Relaxed structures: P-62m Pd2Si(11-21) on P-3m1 Ag2F(01-11)

2 cells of Pd2Si(11-21) on 6 of Ag2F(01-11), with [1-213] along [10-1-1]; the film is strained by +4.7% and +0.1% in the plane and −2.1% along its normal. The learned potential PET-MAD placed the film on the substrate, for up to three pairs of terminations. DFT then relaxed up to 6 Å on each side of the interface, with the rest of the substrate held and the rest of the film rigid, and the same atoms of each slab alone.

The strained slab of P-62m Pd2Si(11-21) alone (60 Pd and 30 Si atoms), relaxed in r2SCAN+rVV10:
90
Lattice="4.4547 6.2661 0 -13.3641 6.2661 0 0 0 23.04" pbc="T T F"
Pd 0.5 2.793 6.533
Si 1.437 5.11 6.494
Pd -6.183 5.926 6.533
Si -5.245 8.243 6.494
Si -5.841 3.041 6.585
Si -12.524 6.173 6.586
Pd 0.407 7.715 6.582
Pd -6.275 10.848 6.582
Pd -3.847 4.378 6.753
Pd -2.959 7.263 6.791
Pd -10.53 7.511 6.753
Pd -9.641 10.396 6.791
Pd -0.941 5.192 6.898
Pd -7.624 8.325 6.898
Si -1.96 3.002 7.002
Si -8.642 6.135 7.002
Pd 3.084 6.881 7.191
Pd -3.598 10.014 7.191
Si 2.031 3.171 8.36
Si -4.651 6.304 8.359
Si -1.009 7.085 8.438
Si -7.691 10.217 8.438
Pd -5.639 3.977 8.821
Pd 1.026 5.696 8.835
Pd -12.321 7.11 8.821
Pd -5.656 8.828 8.835
Pd -3.286 2.3 9.069
Pd -0.441 3.219 9.091
Pd -9.968 5.433 9.069
Pd -7.123 6.352 9.091
Pd -2.66 5.119 9.166
Pd -9.342 8.252 9.166
Pd -3.017 7.943 9.517
Pd -9.699 11.076 9.517
Si -1.364 0.918 9.634
Si -8.046 4.051 9.634
Pd 1.766 3.056 10.927
Si -3.993 3.732 10.854
Si -0.279 4.782 10.856
Pd -4.916 6.189 10.926
Si -10.675 6.865 10.854
Pd -0.653 7.319 10.903
Si -6.961 7.915 10.856
Pd -7.335 10.452 10.903
Pd 0.322 0.533 11.422
Pd -6.36 3.666 11.422
Pd 1.796 5.965 11.415
Pd -4.886 9.098 11.415
Pd -1.779 2.507 11.451
Pd -8.461 5.64 11.451
Pd -2.381 5.26 11.927
Pd -9.063 8.393 11.927
Si -2.948 7.686 11.982
Si -9.63 10.819 11.982
Si 0.379 2.3 13.045
Si -6.303 5.433 13.045
Si 1.082 7.552 13.051
Si -5.6 10.685 13.051
Pd 0.052 4.867 13.295
Pd -6.63 8 13.295
Pd -4.322 3.681 13.355
Pd -11.004 6.814 13.355
Pd 2.439 3.431 13.727
Pd -4.243 6.564 13.727
Pd -1.24 7.447 13.701
Pd -7.922 10.579 13.701
Pd 3.202 6.203 13.774
Pd -3.48 9.336 13.774
Pd -1.711 2.761 14.122
Pd -8.393 5.894 14.122
Si -2.277 5.175 14.367
Si -8.959 8.308 14.367
Pd 0.715 2.085 15.474
Si 1.788 4.881 15.547
Pd -5.968 5.218 15.474
Pd 0.912 7.276 15.505
Si -4.894 8.015 15.547
Pd -5.77 10.409 15.505
Si -5.567 2.711 15.578
Si -12.249 5.844 15.578
Pd -0.568 4.645 16.022
Pd -2.649 6.884 15.988
Pd -7.25 7.778 16.022
Pd -9.331 10.017 15.988
Pd -3.463 3.87 16.051
Pd -10.145 7.003 16.051
Si -1.568 2.44 16.48
Si -8.25 5.574 16.48
Pd 3.42 6.419 16.495
Pd -3.262 9.552 16.495
